Relaxed structures from a DFT study of the intrinsic stacking fault on (111) in a random zinc-blende In0.75Al0.25P alloy

They can include metastable forms and reference structures, such as a clean host or a free molecule. Learned potentials proposed many of the starting structures, and made any amorphous part.

The alloy (18 Al, 54 In and 72 P atoms), relaxed in r2SCAN:
144
Lattice="12.288 -7.0945 0 0 14.189 0 -2.048 1.1824 20.0859" pbc="T T T"
In 6.076 -1.211 0.437
In 10.288 -1.158 0.433
In 0.065 2.38 0.385
In 6.088 5.927 0.416
In 10.305 5.862 0.44
In 2.047 5.965 0.435
Al 4.039 9.444 0.389
In 8.174 9.448 0.419
Al 2.054 12.952 0.429
In 4.055 2.385 0.481
In 8.2 2.373 0.45
Al 0.056 9.456 0.48
P 2.076 -1.199 2.806
P 4.102 9.406 2.782
P 0.159 2.437 2.95
P -0.013 9.32 2.887
P 8.227 -4.743 2.97
P 6.168 -1.153 2.974
P 10.345 -1.112 2.985
P 8.042 2.448 2.995
P 6.1 5.795 2.97
P 1.913 5.854 3.012
P 10.267 5.876 2.978
P 4.08 2.527 3.063
In 0.051 0.014 3.748
In 2.052 10.608 3.724
In 10.313 -3.533 3.789
In 4.082 0.047 3.778
In 8.237 0.049 3.822
In 10.223 3.478 3.83
Al 2.059 3.596 3.787
Al 6.113 3.577 3.809
In 8.17 7.034 3.8
Al -0.003 7.095 3.766
In 4.037 7.057 3.761
In 6.12 10.633 3.778
P 2.037 3.563 6.166
P 6.255 3.615 6.206
P -0.114 7.204 6.166
P 10.228 -3.589 6.32
P 6.062 -3.479 6.337
P 4.127 -0.113 6.322
P 8.178 6.941 6.344
P 4.056 7.131 6.292
P 2.142 10.724 6.288
P 0.013 14.135 6.286
P 8.324 0.077 6.368
P 10.142 3.457 6.397
In 2.069 1.178 7.098
In 6.169 1.216 7.098
Al 10.268 1.188 7.147
In 4.119 4.726 7.072
Al 8.204 4.688 7.124
In -0.013 4.801 7.093
In 1.983 8.323 7.124
In 6.148 8.283 7.134
Al 4.098 11.82 7.107
In 8.201 -2.327 7.17
In 10.235 8.203 7.16
In -0.026 11.756 7.18
P 4.099 -2.366 9.488
P 8.28 4.774 9.529
P 10.374 1.104 9.561
P 2.029 1.178 9.631
P 6.148 1.234 9.637
P 4.064 4.767 9.618
P 8.356 -2.283 9.72
P -0.089 4.793 9.652
P 10.268 8.113 9.704
P 1.917 8.35 9.675
P 6.163 8.316 9.66
P -0.129 11.693 9.744
In 6.163 -1.177 10.43
In 8.288 2.363 10.397
Al 10.229 5.845 10.424
In 2.003 12.946 10.425
In 8.261 -4.715 10.503
Al 10.31 -1.122 10.467
In -0.021 2.386 10.499
In 4.064 2.396 10.523
In 6.168 5.915 10.473
In 2.001 5.952 10.548
Al -0.048 9.402 10.474
In 4.061 9.469 10.475
P 10.212 5.893 12.803
P 10.403 -1.085 12.876
P 8.156 2.376 12.942
P -0.009 9.275 12.87
P 8.253 -4.691 13.033
P 6.123 -1.173 12.969
P 0.112 2.45 13.044
P 5.996 5.998 13.029
P 4.104 9.327 13.029
P 2.047 12.931 12.963
P 3.936 2.46 13.069
P 2.049 5.917 13.12
In 10.276 3.518 13.735
In 4.052 0.028 13.834
In 8.249 -0.024 13.786
In 6.094 3.584 13.816
Al 0.056 7.071 13.807
Al 4.025 7.091 13.84
In 8.177 7.08 13.8
In 2.007 10.533 13.809
In -0.014 14.184 13.752
In 10.308 -3.448 13.86
Al 2.011 3.621 13.857
In 6.141 10.634 13.86
P 1.89 3.617 16.24
P 0.117 7.05 16.238
P 3.983 7.189 16.236
P 8.23 -0.125 16.346
P 10.263 3.517 16.272
P 6.122 3.551 16.348
P 8.212 7.096 16.339
P -0.028 14.143 16.295
P 6.283 -3.463 16.402
P 10.266 -3.373 16.425
P 4.049 -0.014 16.366
P 2.026 10.49 16.358
In 10.306 1.135 17.136
Al 0.005 4.807 17.106
In 4.008 4.771 17.095
Al 2.022 8.246 17.127
In 6.118 8.29 17.135
In 10.266 -5.841 17.18
Al 8.243 -2.345 17.188
In 6.163 1.141 17.164
In 1.98 1.23 17.17
In 8.224 4.702 17.201
In 4.083 11.767 17.19
In 0.004 11.778 17.254
P 0.03 4.804 19.505
P 8.203 -2.363 19.58
P 4.075 4.722 19.637
P 2.026 8.402 19.555
P -1.911 1.115 19.728
P 1.905 1.142 19.732
P 6.119 1.155 19.703
P 10.263 1.336 19.686
P 6.168 8.227 19.679
P 3.952 11.739 19.734
P 8.339 4.626 19.753
P -0.009 11.815 19.831

The alloy (18 Al, 54 In and 72 P atoms), relaxed in r2SCAN:
144
Lattice="12.288 -7.0945 0 0 14.189 0 0 -2.3648 20.0842" pbc="T T T"
In 8.159 -4.758 0.407
In 10.267 -1.198 0.436
In 0.047 2.448 0.387
In 8.164 2.376 0.447
Al 2.121 5.905 0.395
Al 6.066 5.945 0.391
In 0.076 9.396 0.448
Al 4.1 9.364 0.385
In 2.1 -1.194 0.463
In 6.119 -1.179 0.519
In 4.044 2.454 0.467
In 10.195 5.904 0.455
P 2.049 5.771 2.825
P 6.139 5.893 2.782
P 4.122 9.425 2.774
P 8.24 -4.694 2.949
P 2.2 -1.128 3.01
P 10.101 -1.108 2.982
P 8.15 2.245 2.996
P 3.941 2.318 3.037
P 0.108 2.46 2.951
P 10.258 5.895 2.999
P 0.028 9.414 2.983
P 6.134 -1.029 3.094
In 6.079 3.529 3.743
In 4.084 7.063 3.73
In 6.134 -3.521 3.759
In 10.295 -3.495 3.829
In 0.062 0.034 3.776
Al 4.107 0.048 3.8
Al 8.172 0.021 3.817
In 10.222 3.48 3.819
Al 2.036 3.567 3.765
In -0.001 7.01 3.811
In 8.161 7.103 3.786
In 2.106 10.628 3.76
P 4.09 0.019 6.176
P 8.313 0.064 6.212
P 1.927 3.666 6.165
P 12.274 -7.129 6.312
P 6.175 -3.668 6.309
P 6.105 3.59 6.28
P 4.182 7.176 6.291
P 8.107 7.169 6.343
P 2.066 10.578 6.297
P 10.373 -3.471 6.372
P 12.195 -0.095 6.384
P 10.234 3.394 6.358
In 4.122 -2.372 7.096
In 8.214 -2.337 7.098
Al 10.262 1.138 7.127
In 6.175 1.185 7.064
In 2.034 1.259 7.087
In 8.197 4.738 7.129
In 4.031 4.774 7.121
Al 6.14 8.273 7.109
In 10.249 -5.875 7.173
Al 0.025 4.739 7.153
In 2.017 8.203 7.191
In 0.003 11.757 7.161
P 10.331 1.227 9.532
P 6.141 8.278 9.49
P 4.076 -2.372 9.631
P 8.192 -2.313 9.637
P 1.958 1.25 9.647
P 6.114 1.224 9.61
P 0.129 4.657 9.567
P 10.405 -5.827 9.72
P 3.961 4.807 9.673
P 8.213 4.771 9.655
P 0.031 11.663 9.708
P 1.913 8.146 9.753
In 8.21 -4.727 10.425
In 10.331 -1.182 10.405
Al 12.275 2.298 10.437
In 4.046 9.398 10.433
In 2.03 -1.156 10.499
In 6.108 -1.146 10.517
Al 0.07 2.428 10.466
In 4.05 2.406 10.537
In 8.217 2.37 10.468
Al 1.997 5.856 10.481
In 6.109 5.921 10.468
In 10.311 5.931 10.501
P 12.258 2.337 12.82
P 0.167 2.465 12.873
P 2.039 5.729 12.878
P 8.178 -4.732 12.962
P 10.195 -1.171 12.951
P 2.167 -1.094 13.046
P 8.043 2.447 13.024
P 6.159 5.77 13.019
P 10.305 5.955 13.031
P 4.086 9.371 12.972
P 5.977 -1.092 13.062
P 4.1 2.368 13.106
In 10.298 -3.573 13.781
In 6.104 -3.53 13.807
In 8.124 0.036 13.819
Al 2.112 3.522 13.799
Al 6.073 3.537 13.835
In 10.218 3.538 13.793
In 4.07 6.968 13.814
In 0.029 7.051 13.761
In 2.03 10.642 13.758
In 0.074 0.103 13.857
Al 4.063 0.083 13.862
In 8.188 7.079 13.863
P 2.179 3.501 16.224
P 6.026 3.635 16.231
P 10.275 -3.672 16.339
P 6.102 -3.575 16.333
P 3.945 0.093 16.25
P 10.241 3.564 16.33
P 0.013 7.039 16.307
P 2.015 10.613 16.304
P 8.14 0.004 16.352
P 0.03 0.187 16.421
P 4.102 6.912 16.365
P 8.324 7.17 16.406
In 8.2 -2.413 17.145
In 4.055 -2.306 17.123
Al 2.053 1.276 17.116
Al 10.284 -5.894 17.172
In 6.053 1.245 17.156
In 10.245 1.166 17.167
In 0.08 4.637 17.155
Al 4.077 4.67 17.163
In 8.142 4.738 17.155
In 2.079 8.224 17.192
In 6.134 8.227 17.209
In 0.005 11.909 17.173
P 2.07 1.354 19.527
P 10.212 -5.928 19.556
P 4.084 4.707 19.629
P 8.185 -2.381 19.678
P 4.109 -2.291 19.668
P 10.285 1.142 19.705
P 6.118 1.329 19.721
P 0.151 4.625 19.716
P 8.044 4.645 19.706
P 2.187 8.204 19.736
P 0.007 11.834 19.72
P 6.009 8.22 19.759

The alloy (18 Al, 54 In and 72 P atoms), relaxed in r2SCAN:
144
Lattice="12.288 -7.0945 0 0 14.189 0 2.048 1.1824 20.0869" pbc="T T T"
In 12.266 -4.704 0.379
Al 6.141 -1.24 0.423
In 10.198 -1.237 0.414
In 4.125 2.367 0.417
In 2.111 5.945 0.387
Al 4.146 9.425 0.428
Al 8.156 9.489 0.4
In 2.122 12.962 0.444
In 8.17 2.366 0.513
In 12.309 2.359 0.465
In 10.214 5.926 0.454
In 6.083 5.987 0.468
P 6.165 -1.193 2.802
P 8.217 9.44 2.79
P 12.319 -4.73 2.94
P 2.162 5.986 2.95
P 4.087 9.304 2.85
P 10.276 -1.157 2.954
P 4.238 2.431 2.974
P 12.145 2.442 3.006
P 10.207 5.794 3.001
P 5.993 5.867 3.038
P 2.079 12.966 2.98
P 8.182 2.524 3.09
In 8.135 7.075 3.743
In 6.14 10.61 3.71
In 10.232 -3.543 3.796
In 4.143 0.008 3.763
In 8.184 0.037 3.771
In 12.344 0.041 3.813
In 2.109 3.572 3.784
Al 6.148 3.596 3.788
Al 10.218 3.573 3.827
In 12.277 7.049 3.797
Al 4.083 7.1 3.777
In 2.044 10.563 3.822
P 6.132 3.564 6.166
P 10.357 3.616 6.219
P 3.973 7.206 6.173
P 10.164 -3.476 6.348
P 4.112 -0.058 6.299
P 8.227 -0.117 6.317
P 2.033 3.509 6.316
P 12.284 6.948 6.342
P 8.152 7.136 6.28
P 6.233 10.722 6.279
P 12.424 0.075 6.362
P 1.956 10.55 6.392
Al 8.19 -2.372 7.102
In 6.17 1.178 7.095
In 10.268 1.212 7.096
In 8.215 4.731 7.065
Al 12.309 4.692 7.124
In 4.081 4.801 7.096
In 6.078 8.322 7.119
In 10.247 8.28 7.128
In 12.301 -2.323 7.177
In 2.048 1.114 7.167
Al 2.072 8.285 7.153
In 4.071 11.752 7.187
P 8.188 -2.368 9.483
P 12.379 4.774 9.53
P 6.118 1.178 9.628
P 10.24 1.234 9.635
P 8.155 4.767 9.612
P 2.178 8.201 9.567
P 12.453 -2.281 9.723
P 2.075 1.02 9.711
P 4.002 4.794 9.657
P 6.006 8.348 9.671
P 10.26 8.312 9.653
P 3.962 11.691 9.751
In 6.094 -1.241 10.424
In 10.256 -1.18 10.418
In 12.38 2.363 10.401
Al 2.036 12.941 10.437
In 12.354 -4.713 10.5
In 4.074 2.388 10.508
In 8.154 2.396 10.516
In 10.262 5.911 10.465
Al 2.115 5.976 10.475
In 6.096 5.951 10.549
Al 4.046 9.401 10.483
In 8.155 9.465 10.459
P 2.021 12.989 12.819
P 12.254 2.371 12.947
P 2.209 6.018 12.885
P 4.094 9.276 12.881
P 12.348 -4.684 13.029
P 6.139 -1.255 12.96
P 10.223 -1.181 12.953
P 10.093 5.985 13.021
P 8.206 9.316 13.008
P 4.207 2.456 13.055
P 8.024 2.45 13.062
P 6.151 5.915 13.122
In 2.083 10.608 13.749
In 10.228 -3.559 13.849
In 4.083 0.002 13.767
In 8.157 0.015 13.818
In 12.334 -0.028 13.797
In 10.18 3.568 13.806
Al 4.158 7.068 13.812
Al 8.131 7.086 13.835
In 12.26 7.089 13.79
In 6.125 10.535 13.796
Al 6.11 3.622 13.868
In 2.111 3.654 13.864
P 4.22 7.04 16.242
P 8.095 7.191 16.231
P 4.071 -0.033 16.315
P 8.159 -0.04 16.344
P 10.197 3.528 16.337
P 5.995 3.619 16.256
P 12.276 7.114 16.327
P 6.163 10.491 16.343
P 2.061 10.603 16.29
P 10.36 -3.464 16.386
P 12.296 -0.132 16.36
P 2.059 3.733 16.43
In 12.284 4.715 17.149
Al 4.097 4.794 17.12
In 8.118 4.784 17.108
In 2.104 8.201 17.122
Al 6.135 8.25 17.105
Al 12.304 -2.359 17.195
In 10.233 1.136 17.206
In 6.117 1.219 17.155
In 2.049 1.258 17.158
In 10.2 8.314 17.181
In 4.13 11.762 17.2
In 8.194 -2.418 17.254
P 4.117 4.745 19.527
P 6.154 8.421 19.519
P 12.151 -2.443 19.588
P 6.276 1.121 19.709
P 2.086 1.154 19.698
P 12.283 4.717 19.682
P 8.207 4.796 19.655
P 2.03 8.251 19.668
P 10.209 8.412 19.743
P 8.178 -2.379 19.831
P 10.112 1.122 19.761
P 4.238 11.725 19.751

The alloy (18 Al, 54 In and 72 P atoms), relaxed in r2SCAN:
144
Lattice="12.288 -7.0945 0 0 14.189 0 0 -2.3648 20.0852" pbc="T T T"
In 10.178 -5.874 0.398
In 2.09 1.204 0.448
In 10.289 1.163 0.441
In 0.065 4.735 0.36
In 4.055 4.797 0.394
In 8.153 4.764 0.432
Al 2.129 8.289 0.395
Al 6.046 8.297 0.379
In 0.053 11.801 0.43
Al 4.095 -2.395 0.465
In 8.168 -2.382 0.453
In 6.13 1.119 0.475
P 2.03 8.261 2.794
P 6.103 8.292 2.767
P 10.244 -5.878 2.946
P 4.09 -2.209 2.86
P 0.148 4.636 2.916
P 8.229 -2.247 3.014
P 6.166 1.035 3.044
P 10.142 1.071 2.983
P 2.201 1.274 3.023
P 3.974 4.672 2.956
P 8.155 4.718 2.976
P 12.267 4.727 2.963
In 6.128 -3.519 3.728
In 2.082 10.637 3.721
In 10.302 -3.499 3.823
In 0.061 0.038 3.772
Al 4.122 0.018 3.751
Al 8.191 -0.005 3.813
Al 2.06 3.542 3.791
In 6.08 3.489 3.772
In 10.217 3.481 3.812
In 0.003 7.032 3.796
In 4.08 7.096 3.766
In 8.15 7.134 3.78
P 4.087 -0.014 6.144
P 8.31 0.062 6.216
P 1.933 3.644 6.189
P 12.272 -7.134 6.314
P 6.182 -3.672 6.289
P 6.096 3.564 6.31
P 4.187 7.179 6.325
P 8.111 7.185 6.343
P 2.054 10.568 6.27
P 10.38 -3.464 6.372
P 12.195 -0.085 6.376
P 10.229 3.395 6.355
In 4.117 -2.395 7.079
In 8.214 -2.34 7.093
Al 10.258 1.139 7.124
In 2.043 1.233 7.092
In 6.16 1.155 7.073
Al 0.032 4.743 7.147
In 8.189 4.742 7.115
In 4.031 4.768 7.138
Al 6.146 8.279 7.12
In 10.256 -5.866 7.176
In 2.014 8.206 7.199
In 0.001 11.752 7.155
P 10.329 1.226 9.529
P 6.147 8.279 9.5
P 4.073 -2.38 9.615
P 8.195 -2.318 9.633
P 6.108 1.209 9.618
P 0.134 4.658 9.562
P 8.209 4.771 9.645
P 10.409 -5.828 9.722
P 1.963 1.239 9.651
P 3.962 4.802 9.688
P 0.028 11.659 9.702
P 1.911 8.145 9.759
In 8.216 -4.726 10.431
In 10.334 -1.184 10.4
Al 12.271 2.3 10.437
In 4.046 9.397 10.433
In 2.03 -1.168 10.498
In 6.107 -1.163 10.514
Al 0.075 2.428 10.46
In 4.05 2.399 10.55
In 8.212 2.369 10.459
Al 1.997 5.855 10.488
In 6.112 5.919 10.476
In 10.307 5.926 10.494
P 12.252 2.35 12.819
P 10.206 -1.165 12.944
P 0.171 2.47 12.868
P 2.041 5.732 12.886
P 8.182 -4.72 12.967
P 2.162 -1.098 13.043
P 8.04 2.452 13.017
P 6.16 5.773 13.029
P 10.295 5.959 13.023
P 4.087 9.382 12.97
P 5.98 -1.099 13.057
P 4.1 2.363 13.121
In 10.307 -3.566 13.783
In 6.105 -3.531 13.822
In 8.13 0.036 13.799
In 0.065 0.105 13.841
Al 2.112 3.522 13.81
Al 6.073 3.537 13.845
In 10.21 3.546 13.799
In 4.07 6.982 13.811
In 0.034 7.068 13.758
In 2.027 10.641 13.764
Al 4.065 0.066 13.858
In 8.186 7.092 13.865
P 3.949 0.053 16.244
P 2.176 3.492 16.24
P 6.027 3.626 16.245
P 10.291 -3.659 16.342
P 8.153 0.001 16.328
P 10.228 3.578 16.339
P 0.024 7.069 16.302
P 2.008 10.607 16.31
P 6.108 -3.578 16.35
P 0.015 0.185 16.402
P 4.104 6.934 16.36
P 8.319 7.191 16.408
In 8.213 -2.406 17.134
Al 2.053 1.237 17.083
In 6.056 1.214 17.127
In 0.086 4.674 17.145
Al 4.076 4.693 17.137
Al 10.282 -5.88 17.171
In 4.049 -2.34 17.156
In 10.243 1.176 17.156
In 8.132 4.764 17.155
In 2.088 8.23 17.225
In 6.134 8.23 17.238
In 0.003 11.918 17.163
P 2.09 1.175 19.465
P 10.243 -5.865 19.551
P 4.087 4.841 19.571
P 4.086 -2.526 19.705
P 8.214 -2.376 19.66
P 6.101 1.156 19.678
P 10.24 1.197 19.687
P 12.282 4.747 19.701
P 0.171 4.815 19.696
P 8.015 4.819 19.701
P 2.18 8.213 19.784
P 6.026 8.226 19.799

The alloy (18 Al, 54 In and 72 P atoms), relaxed in r2SCAN:
144
Lattice="12.288 -7.0945 0 0 14.189 0 2.048 1.1824 20.085" pbc="T T T"
In 8.156 -2.411 0.386
In 2.062 1.179 0.377
In 6.124 1.163 0.445
In 12.327 4.685 0.449
In 0.043 4.75 0.36
In 4.1 4.815 0.424
Al 2.159 8.28 0.395
Al 6.028 8.275 0.417
In 10.176 8.304 0.404
Al 4.085 11.755 0.445
In 10.312 1.207 0.477
In 8.161 4.732 0.483
P 2.207 8.191 2.798
P 6.011 8.201 2.831
P 4.059 11.822 2.834
P 12.308 -2.35 2.916
P 8.178 -2.345 2.92
P 2.024 1.2 2.921
P 6.136 1.337 2.997
P 10.284 1.312 3.034
P 8.206 4.584 3.047
P 12.181 4.628 2.99
P 4.234 4.813 3.004
P 10.197 8.279 2.953
In 8.112 7.049 3.739
Al 4.103 7.095 3.734
In 6.112 10.609 3.748
In 10.237 -3.519 3.823
In 4.097 0.006 3.756
In 8.198 0.047 3.796
In 12.378 0.045 3.771
In 2.111 3.584 3.782
Al 6.16 3.587 3.778
Al 10.236 3.554 3.825
In 12.263 7.047 3.79
In 2.035 10.563 3.784
P 3.981 7.203 6.145
P 6.132 3.554 6.165
P 10.354 3.616 6.225
P 4.09 -0.071 6.297
P 8.237 -0.114 6.342
P 12.44 0.082 6.333
P 2.037 3.509 6.32
P 12.279 6.948 6.339
P 8.139 7.125 6.284
P 6.229 10.717 6.315
P 10.177 -3.458 6.374
P 1.95 10.55 6.365
Al 8.193 -2.369 7.119
In 6.157 1.165 7.087
In 10.285 1.211 7.099
In 8.209 4.723 7.074
Al 12.308 4.692 7.116
In 4.087 4.803 7.089
Al 2.083 8.287 7.13
In 6.073 8.313 7.133
In 10.238 8.283 7.116
In 12.317 -2.307 7.183
In 2.039 1.115 7.171
In 4.058 11.744 7.195
P 8.192 -2.366 9.5
P 12.382 4.776 9.523
P 2.185 8.202 9.549
P 6.117 1.172 9.622
P 10.252 1.231 9.638
P 4.008 4.795 9.65
P 8.157 4.762 9.619
P 10.257 8.313 9.644
P 12.458 -2.272 9.727
P 2.072 1.023 9.714
P 6.009 8.344 9.683
P 3.959 11.691 9.758
In 6.094 -1.243 10.433
In 10.26 -1.179 10.435
In 12.39 2.366 10.395
Al 2.032 12.942 10.438
In 12.35 -4.708 10.495
In 4.076 2.388 10.499
In 8.156 2.386 10.511
In 10.264 5.914 10.459
Al 2.123 5.98 10.467
Al 4.044 9.4 10.482
In 8.158 9.464 10.469
In 6.097 5.945 10.555
P 2.011 12.99 12.82
P 12.256 2.377 12.939
P 2.216 6.017 12.875
P 4.086 9.273 12.879
P 12.344 -4.68 13.025
P 6.139 -1.259 12.972
P 10.229 -1.18 12.974
P 4.21 2.448 13.044
P 10.085 5.991 13.013
P 8.204 9.318 13.021
P 8.024 2.444 13.057
P 6.146 5.907 13.127
In 4.077 -0.003 13.762
In 8.157 0.016 13.833
In 12.352 -0.019 13.791
In 10.178 3.574 13.792
In 2.118 3.651 13.849
Al 4.158 7.067 13.814
Al 8.123 7.085 13.836
In 12.25 7.094 13.789
In 6.113 10.527 13.801
In 2.082 10.611 13.752
In 10.231 -3.56 13.87
Al 6.11 3.61 13.866
P 4.222 7.041 16.245
P 8.079 7.184 16.232
P 4.062 -0.034 16.309
P 10.201 3.543 16.32
P 5.997 3.599 16.255
P 12.261 7.129 16.326
P 6.142 10.481 16.348
P 2.066 10.616 16.293
P 10.37 -3.463 16.413
P 12.342 -0.111 16.352
P 8.174 -0.032 16.365
P 2.078 3.729 16.413
In 2.04 1.262 17.145
In 12.286 4.729 17.136
Al 4.111 4.794 17.11
In 8.11 4.775 17.099
Al 6.126 8.24 17.124
In 8.177 -2.428 17.224
Al 12.338 -2.341 17.161
In 10.273 1.149 17.167
In 6.108 1.199 17.163
In 2.135 8.228 17.156
In 10.174 8.305 17.188
In 4.125 11.776 17.218
P 12.297 -2.337 19.532
P 4.151 4.744 19.506
P 8.162 4.728 19.639
P 6.143 8.382 19.551
P 6.145 1.004 19.715
P 2.015 1.166 19.678
P 10.28 1.185 19.704
P 12.281 4.755 19.661
P 10.052 8.343 19.746
P 2.225 8.377 19.709
P 4.209 11.748 19.775
P 8.062 11.738 19.781

The alloy (18 Al, 54 In and 72 P atoms), relaxed in r2SCAN:
144
Lattice="12.288 -7.0945 0 0 14.189 0 -2.048 1.1824 20.0858" pbc="T T T"
In 8.159 -2.407 0.413
In 2.064 1.207 0.415
In 10.323 1.171 0.432
In 8.137 4.739 0.431
In 0.066 4.76 0.416
In 4.082 4.775 0.423
Al 2.114 8.279 0.414
Al 6.043 8.287 0.399
In 10.174 8.3 0.383
In 0.049 11.791 0.448
Al 4.089 11.767 0.424
In 6.129 1.166 0.461
P 4.076 -2.329 2.8
P 1.953 8.204 2.825
P 6.088 8.257 2.798
P 10.204 8.283 2.927
P 8.213 -2.353 2.957
P 10.393 1.1 2.971
P 6.179 1.312 3.02
P 2.043 1.354 2.973
P 4.106 4.591 2.999
P 8.076 4.623 2.976
P 0.153 4.797 3.001
P -0.031 11.818 2.987
In 4.044 7.046 3.724
Al 0.045 7.083 3.75
In 6.112 10.643 3.748
In 10.31 -3.52 3.787
In 0.008 0.034 3.776
In 4.095 0.039 3.77
In 8.249 0.037 3.819
Al 2.078 3.591 3.776
Al 6.126 3.557 3.804
In 8.135 7.049 3.76
In 2.063 10.606 3.758
In 10.203 3.488 3.854
P 2.047 3.553 6.164
P 6.254 3.613 6.21
P -0.096 7.197 6.161
P 10.235 -3.584 6.325
P 6.069 -3.472 6.317
P 4.137 -0.126 6.32
P 8.172 6.952 6.316
P 4.059 7.122 6.268
P 2.15 10.713 6.322
P -0.003 14.135 6.315
P 8.329 0.08 6.369
P 10.129 3.464 6.417
In 2.073 1.167 7.092
In 6.172 1.214 7.101
Al 10.277 1.187 7.138
In 4.12 4.724 7.072
Al 8.194 4.702 7.124
In 0.001 4.797 7.097
In 1.996 8.308 7.136
In 6.143 8.288 7.115
Al 4.108 11.813 7.115
In 8.205 -2.324 7.167
In 10.22 8.211 7.169
In -0.027 11.752 7.189
P 4.104 -2.364 9.496
P 8.276 4.784 9.529
P 10.379 1.105 9.555
P 2.028 1.171 9.627
P 6.149 1.236 9.639
P 4.062 4.766 9.617
P 6.16 8.318 9.642
P 8.357 -2.279 9.716
P -0.087 4.79 9.655
P 10.257 8.115 9.711
P 1.919 8.345 9.686
P -0.133 11.693 9.755
In 6.168 -1.175 10.433
In 8.293 2.368 10.389
Al 10.225 5.847 10.436
In 2.003 12.944 10.433
In 8.252 -4.709 10.5
Al 10.312 -1.12 10.463
In -0.022 2.381 10.495
In 4.06 2.393 10.518
In 6.163 5.921 10.468
Al -0.048 9.401 10.481
In 4.065 9.469 10.475
In 2.002 5.946 10.554
P 10.209 5.895 12.818
P 10.41 -1.08 12.872
P 8.163 2.377 12.935
P -0.005 9.274 12.879
P 8.249 -4.684 13.028
P 6.134 -1.176 12.97
P 0.113 2.445 13.041
P 5.991 5.996 13.023
P 4.116 9.322 13.027
P 2.047 12.925 12.973
P 3.932 2.449 13.062
P 2.054 5.907 13.123
In 10.309 -3.444 13.847
In 4.06 0.019 13.83
In 8.256 -0.019 13.785
In 10.276 3.518 13.751
In 6.089 3.577 13.795
Al 0.066 7.066 13.807
Al 4.024 7.088 13.842
In 8.162 7.091 13.794
In 2.021 10.523 13.811
In -0.014 14.184 13.765
Al 2.011 3.61 13.86
In 6.143 10.637 13.873
P 1.889 3.598 16.247
P 0.132 7.039 16.237
P 3.973 7.187 16.239
P 8.236 -0.112 16.346
P 6.107 3.545 16.323
P 10.254 3.52 16.293
P 8.173 7.126 16.332
P -0.035 14.151 16.312
P 6.28 -3.453 16.416
P 10.261 -3.364 16.409
P 4.064 -0.027 16.361
P 2.047 10.475 16.361
In 10.327 1.122 17.128
Al 0.003 4.794 17.099
In 4.005 4.769 17.083
In 10.24 -5.827 17.151
Al 8.246 -2.332 17.181
In 6.166 1.147 17.161
In 2.003 1.208 17.171
In 8.192 4.728 17.152
Al 2.023 8.238 17.154
In 6.08 8.309 17.163
In 0.027 11.77 17.221
In 4.084 11.767 17.22
P 0.036 4.743 19.49
P 8.217 -2.321 19.562
P 4.052 4.715 19.617
P 2.032 8.375 19.601
P 2.041 1.024 19.726
P 6.172 1.178 19.696
P 8.189 4.748 19.684
P 5.958 8.35 19.712
P 10.224 8.274 19.685
P -1.868 8.355 19.67
P 0.115 11.744 19.778
P 3.973 11.75 19.773
